Relaxed surfaces of ZrAgH (P4/nmm)

Miller indices refer to the conventional cell with roughly a = 3.3 Å, c = 7.9 Å. A slab's termination, or an adsorbate's site, needn't be the most stable one. Unless it was free, the lattice is the bulk crystal's, which may come from another functional.

A (001) slab (4 Ag, 4 H and 4 Zr atoms), relaxed in r2SCAN:
12
Lattice="3.2632 0 0 0 3.2632 0 0 0 29.2608" pbc="T T F"
Ag 2.447 2.447 7.464
Zr 0.816 0.816 9.342
H 2.447 0.816 10.659
H 0.816 2.447 10.659
Zr 2.447 2.447 11.971
Ag 0.816 0.816 13.832
Ag 2.447 2.447 15.428
Zr 0.816 0.816 17.29
H 2.447 0.816 18.601
H 0.816 2.447 18.601
Zr 2.447 2.447 19.919
Ag 0.816 0.816 21.797

A (102) slab (10 Ag, 10 H and 10 Zr atoms), relaxed in r2SCAN:
30
Lattice="3.2632 0 0 0 10.2621 0 0 0 26.3321" pbc="T T F"
H 2.447 9.621 7.429
Ag 0.816 5.133 8.018
Ag 2.447 2.779 8.101
Zr 2.447 7.651 8.09
Zr 0.816 0.303 8.35
H 0.816 8.611 8.837
H 2.447 7.634 10.108
Ag 0.816 3.096 10.397
Zr 2.447 5.603 10.476
Ag 2.447 0.836 10.747
Zr 0.816 8.634 10.947
H 0.816 6.587 11.357
H 2.447 5.611 12.57
Zr 2.447 3.566 12.887
Ag 0.816 1.073 12.979
Zr 0.816 6.582 13.445
Ag 2.447 9.075 13.353
H 0.816 4.537 13.762
H 2.447 3.56 14.975
Zr 2.447 1.514 15.385
Ag 0.816 9.311 15.585
Zr 0.816 4.545 15.856
Ag 2.447 7.052 15.935
H 0.816 2.514 16.224
H 2.447 1.537 17.495
Zr 2.447 9.845 17.982
Zr 0.816 2.497 18.242
Ag 0.816 7.369 18.231
Ag 2.447 5.015 18.314
H 0.816 0.526 18.903

A (103) slab (12 Ag, 12 H and 12 Zr atoms), relaxed in r2SCAN:
36
Lattice="3.2632 0 0 0 12.5917 0 0 0 27.1134" pbc="T T F"
Ag 0.816 2.171 7.671
H 2.447 6.711 7.886
Zr 2.447 4.643 8.18
Zr 0.816 7.528 8.924
H 0.816 5.512 9.046
Ag 2.447 10.033 9.064
Ag 0.816 12.375 9.432
Zr 2.447 2.225 10.13
H 2.447 4.304 10.159
Zr 0.816 5.167 11.128
H 0.816 3.063 11.179
Ag 2.447 7.645 11.349
Ag 0.816 9.94 11.368
Zr 2.447 12.38 11.99
H 2.447 1.843 12.184
H 0.816 0.522 13.09
Zr 0.816 2.603 13.213
Ag 2.447 5.064 13.551
Ag 0.816 7.342 13.562
Zr 2.447 9.803 13.901
H 2.447 11.883 14.023
H 0.816 10.562 14.929
Zr 0.816 0.025 15.124
Ag 2.447 2.465 15.745
Ag 0.816 4.761 15.765
H 2.447 9.343 15.934
Zr 2.447 7.238 15.985
H 0.816 8.101 16.955
Zr 0.816 10.18 16.984
Ag 2.447 0.03 17.681
Ag 0.816 2.372 18.049
H 2.447 6.893 18.067
Zr 2.447 4.878 18.19
Zr 0.816 7.763 18.933
H 0.816 5.694 19.227
Ag 2.447 10.234 19.443

A (101) slab (10 Ag, 10 H and 10 Zr atoms), relaxed in r2SCAN:
30
Lattice="3.2632 0 0 0 8.5653 0 0 0 29.1781" pbc="T T F"
Ag 2.447 1.811 7.46
H 2.447 6.938 7.746
Zr 0.816 8.09 8.41
Zr 2.447 5.18 8.848
H 0.816 6.308 9.322
Ag 0.816 2.791 9.484
Ag 2.447 0.733 10.589
H 2.447 5.707 10.812
Zr 0.816 6.941 11.342
Zr 2.447 3.885 11.79
H 0.816 5.085 12.319
Ag 0.816 1.586 12.674
Ag 2.447 8.052 13.546
H 2.447 4.506 13.809
Zr 0.816 5.718 14.322
Zr 2.447 2.71 14.856
H 0.816 3.922 15.369
Ag 0.816 0.376 15.632
Ag 2.447 6.842 16.504
H 2.447 3.344 16.859
Zr 0.816 4.544 17.388
Zr 2.447 1.488 17.836
H 0.816 2.721 18.366
Ag 0.816 7.695 18.589
Ag 2.447 5.637 19.694
H 2.447 2.12 19.856
Zr 0.816 3.249 20.33
Zr 2.447 0.338 20.768
H 0.816 1.49 21.432
Ag 0.816 6.617 21.718
